Relaxed surfaces of TaFeSi2 (Pbam)

Miller indices refer to the conventional cell with roughly a = 8.6 Å, b = 9.7 Å, c = 7.5 Å. A slab's termination, or an adsorbate's site, needn't be the most stable one. Unless it was free, the lattice is the bulk crystal's, which may come from another functional.

A (001) slab (24 Fe, 48 Si and 24 Ta atoms), relaxed in RPBE with the first 48 atoms held:
96
Lattice="8.6896 0 0 0 9.7083 0 0 0 28.9547" pbc="T T F"
Si 5.298 0.77 6.025
Si 0.953 4.084 6.025
Si 7.736 5.624 6.025
Si 3.391 8.938 6.025
Si 1.137 0.609 6.218
Si 5.482 4.246 6.218
Si 3.208 5.463 6.218
Si 7.552 9.1 6.218
Si 7.356 1.764 7.349
Si 3.011 3.09 7.349
Si 5.679 6.618 7.349
Si 1.334 7.945 7.349
Fe 5.177 2.376 7.802
Fe 0.832 2.478 7.802
Fe 7.857 7.23 7.802
Fe 3.513 7.332 7.802
Fe 0 0 8.245
Fe 4.345 4.854 8.245
Ta 2.862 0.493 8.283
Ta 7.207 4.361 8.283
Ta 1.483 5.347 8.283
Ta 5.828 9.215 8.283
Si 1.054 1.01 10.006
Si 4.691 1.147 10.006
Ta 7.225 1.765 10.006
Ta 2.88 3.089 10.006
Si 0.346 3.707 10.006
Si 5.398 3.844 10.006
Si 3.291 5.865 10.006
Si 8.343 6.001 10.006
Ta 5.81 6.619 10.006
Ta 1.465 7.943 10.006
Si 3.998 8.561 10.006
Si 7.636 8.698 10.006
Fe 0 0 11.874
Ta 2.86 0.472 11.851
Fe 5.146 2.381 11.907
Fe 0.801 2.473 11.907
Ta 7.205 4.382 11.851
Fe 4.345 4.854 11.874
Ta 1.485 5.326 11.851
Fe 7.889 7.235 11.907
Fe 3.544 7.327 11.907
Ta 5.83 9.236 11.851
Si 7.297 1.754 12.642
Si 2.952 3.1 12.642
Si 5.737 6.608 12.642
Si 1.393 7.955 12.642
Si 1.025 0.99 13.813
Si 4.719 1.172 13.812
Si 0.374 3.682 13.812
Si 5.369 3.864 13.813
Si 3.32 5.844 13.813
Si 8.316 6.026 13.812
Si 3.971 8.536 13.812
Si 7.665 8.718 13.813
Si 7.286 1.749 14.974
Si 2.941 3.105 14.974
Si 5.748 6.603 14.974
Si 1.403 7.959 14.974
Fe 0 0 15.738
Fe 5.129 2.361 15.726
Fe 0.784 2.493 15.726
Fe 4.345 4.854 15.738
Fe 7.906 7.216 15.726
Fe 3.561 7.347 15.726
Ta 2.845 0.478 15.801
Ta 7.19 4.377 15.801
Ta 1.499 5.332 15.801
Ta 5.844 9.231 15.801
Si 0.997 1.037 17.612
Si 4.683 1.157 17.639
Ta 7.2 1.771 17.607
Ta 2.855 3.084 17.607
Si 0.338 3.697 17.639
Si 5.341 3.817 17.612
Si 3.348 5.891 17.612
Si 8.351 6.011 17.639
Ta 5.835 6.625 17.607
Ta 1.49 7.938 17.607
Si 4.007 8.552 17.639
Si 7.693 8.671 17.612
Ta 2.787 0.488 19.352
Ta 7.132 4.366 19.352
Ta 1.557 5.342 19.352
Ta 5.902 9.22 19.352
Fe 0 0 19.461
Fe 5.118 2.336 19.549
Fe 0.773 2.518 19.549
Fe 4.345 4.854 19.461
Fe 7.917 7.191 19.549
Fe 3.572 7.372 19.549
Si 7.287 1.757 20.272
Si 2.942 3.097 20.272
Si 5.748 6.611 20.272
Si 1.403 7.951 20.272

A (001) slab (24 Fe, 48 Si and 24 Ta atoms), relaxed in RPBE with the first 48 atoms held:
96
Lattice="8.6896 0 0 0 9.7083 0 0 0 28.9547" pbc="T T F"
Si 7.285 1.756 6.187
Si 2.94 3.098 6.187
Si 5.749 6.61 6.187
Si 1.404 7.952 6.187
Fe 5.116 2.336 6.913
Fe 0.771 2.518 6.913
Fe 7.919 7.191 6.913
Fe 3.574 7.372 6.913
Fe 0 0 6.999
Fe 4.345 4.854 6.999
Ta 2.796 0.486 7.106
Ta 7.141 4.368 7.106
Ta 1.548 5.34 7.106
Ta 5.893 9.223 7.106
Si 1.008 1.034 8.846
Si 4.685 1.158 8.829
Ta 7.204 1.769 8.849
Ta 2.859 3.085 8.849
Si 0.341 3.696 8.829
Si 5.353 3.82 8.846
Si 3.337 5.888 8.846
Si 8.349 6.013 8.829
Ta 5.83 6.624 8.849
Ta 1.485 7.939 8.849
Si 4.004 8.55 8.829
Si 7.681 8.674 8.846
Fe 0 0 10.704
Ta 2.86 0.472 10.681
Fe 5.146 2.381 10.737
Fe 0.801 2.473 10.737
Ta 7.205 4.382 10.681
Fe 4.345 4.854 10.704
Ta 1.485 5.326 10.681
Fe 7.889 7.235 10.737
Fe 3.544 7.327 10.737
Ta 5.83 9.236 10.681
Si 7.297 1.754 11.473
Si 2.952 3.1 11.473
Si 5.737 6.608 11.473
Si 1.393 7.955 11.473
Si 1.018 0.981 12.642
Si 4.724 1.177 12.642
Si 0.379 3.678 12.642
Si 5.363 3.874 12.642
Si 3.327 5.835 12.642
Si 8.31 6.031 12.642
Si 3.966 8.532 12.642
Si 7.672 8.728 12.642
Si 7.287 1.758 13.814
Si 2.943 3.096 13.814
Si 5.747 6.612 13.814
Si 1.402 7.95 13.814
Fe 0 0 14.546
Fe 4.345 4.854 14.546
Ta 2.867 0.468 14.601
Fe 5.13 2.372 14.559
Fe 0.786 2.482 14.559
Ta 7.212 4.386 14.601
Ta 1.478 5.323 14.601
Fe 7.904 7.227 14.559
Fe 3.559 7.336 14.559
Ta 5.823 9.24 14.601
Si 1.036 1.06 16.416
Si 5.381 3.794 16.416
Si 3.309 5.914 16.416
Si 7.653 8.649 16.416
Si 4.711 1.179 16.48
Ta 7.217 1.755 16.465
Ta 2.872 3.099 16.465
Si 0.366 3.676 16.48
Si 8.323 6.033 16.48
Ta 5.817 6.61 16.465
Ta 1.473 7.953 16.465
Si 3.979 8.53 16.48
Fe 0 0 18.179
Ta 2.846 0.494 18.159
Ta 7.191 4.36 18.159
Fe 4.345 4.854 18.179
Ta 1.499 5.349 18.159
Ta 5.843 9.214 18.159
Fe 5.178 2.374 18.663
Fe 0.833 2.48 18.663
Fe 7.856 7.228 18.663
Fe 3.511 7.334 18.663
Si 7.359 1.763 19.117
Si 3.014 3.092 19.117
Si 5.675 6.617 19.117
Si 1.33 7.946 19.117
Si 1.127 0.608 20.226
Si 5.471 4.246 20.226
Si 3.218 5.462 20.226
Si 7.563 9.1 20.226
Si 5.307 0.759 20.424
Si 0.963 4.095 20.424
Si 7.727 5.613 20.424
Si 3.382 8.95 20.424

A (001) slab with CO added as an adsorbate (1 C, 24 Fe, 1 O, 48 Si and 24 Ta atoms), relaxed in RPBE with the first 48 atoms held:
98
Lattice="8.6896 0 0 0 9.7083 0 0 0 28.9547" pbc="T T F"
Si 5.298 0.77 6.025
Si 0.953 4.084 6.025
Si 7.736 5.624 6.025
Si 3.391 8.938 6.025
Si 1.137 0.609 6.218
Si 5.482 4.246 6.218
Si 3.208 5.463 6.218
Si 7.552 9.1 6.218
Si 7.356 1.764 7.349
Si 3.011 3.09 7.349
Si 5.679 6.618 7.349
Si 1.334 7.945 7.349
Fe 5.177 2.376 7.802
Fe 0.832 2.478 7.802
Fe 7.857 7.23 7.802
Fe 3.513 7.332 7.802
Fe 0 0 8.245
Fe 4.345 4.854 8.245
Ta 2.862 0.493 8.283
Ta 7.207 4.361 8.283
Ta 1.483 5.347 8.283
Ta 5.828 9.215 8.283
Si 1.054 1.01 10.006
Si 4.691 1.147 10.006
Ta 7.225 1.765 10.006
Ta 2.88 3.089 10.006
Si 0.346 3.707 10.006
Si 5.398 3.844 10.006
Si 3.291 5.865 10.006
Si 8.343 6.001 10.006
Ta 5.81 6.619 10.006
Ta 1.465 7.943 10.006
Si 3.998 8.561 10.006
Si 7.636 8.698 10.006
Fe 0 0 11.874
Ta 2.86 0.472 11.851
Fe 5.146 2.381 11.907
Fe 0.801 2.473 11.907
Ta 7.205 4.382 11.851
Fe 4.345 4.854 11.874
Ta 1.485 5.326 11.851
Fe 7.889 7.235 11.907
Fe 3.544 7.327 11.907
Ta 5.83 9.236 11.851
Si 7.297 1.754 12.642
Si 2.952 3.1 12.642
Si 5.737 6.608 12.642
Si 1.393 7.955 12.642
Si 1.023 0.995 13.812
Si 4.713 1.173 13.81
Si 0.376 3.68 13.812
Si 5.371 3.864 13.812
Si 3.32 5.84 13.812
Si 8.313 6.026 13.813
Si 3.973 8.534 13.812
Si 7.669 8.726 13.814
Si 7.287 1.747 14.977
Si 2.941 3.104 14.981
Si 5.75 6.602 14.972
Si 1.402 7.957 14.971
Fe 0.006 0.001 15.738
Fe 5.135 2.362 15.717
Fe 0.774 2.495 15.729
Fe 4.35 4.855 15.733
Fe 7.902 7.219 15.725
Fe 3.558 7.341 15.723
Ta 2.846 0.476 15.783
Ta 7.194 4.375 15.804
Ta 1.497 5.328 15.788
Ta 5.845 9.232 15.808
Si 1.007 1.048 17.626
Si 4.688 1.154 17.632
Ta 7.209 1.781 17.611
Ta 2.849 3.075 17.618
Si 5.326 3.815 17.608
Si 3.353 5.89 17.606
Si 8.354 6.012 17.637
Ta 5.836 6.623 17.602
Ta 1.492 7.935 17.598
Si 3.999 8.552 17.623
Si 7.697 8.68 17.614
Si 0.344 3.699 17.664
Ta 2.786 0.456 19.341
Ta 7.105 4.393 19.338
Ta 1.567 5.362 19.345
Ta 5.878 9.187 19.34
Fe 0.024 0.006 19.445
Fe 5.154 2.325 19.538
Fe 4.329 4.862 19.461
Fe 7.91 7.203 19.542
Fe 3.58 7.39 19.548
Fe 0.7 2.676 19.782
Si 3.024 3.061 20.25
Si 7.255 1.671 20.261
Si 5.743 6.606 20.278
Si 1.397 7.938 20.274
C 0.486 3.291 21.42
O 0.363 3.689 22.518
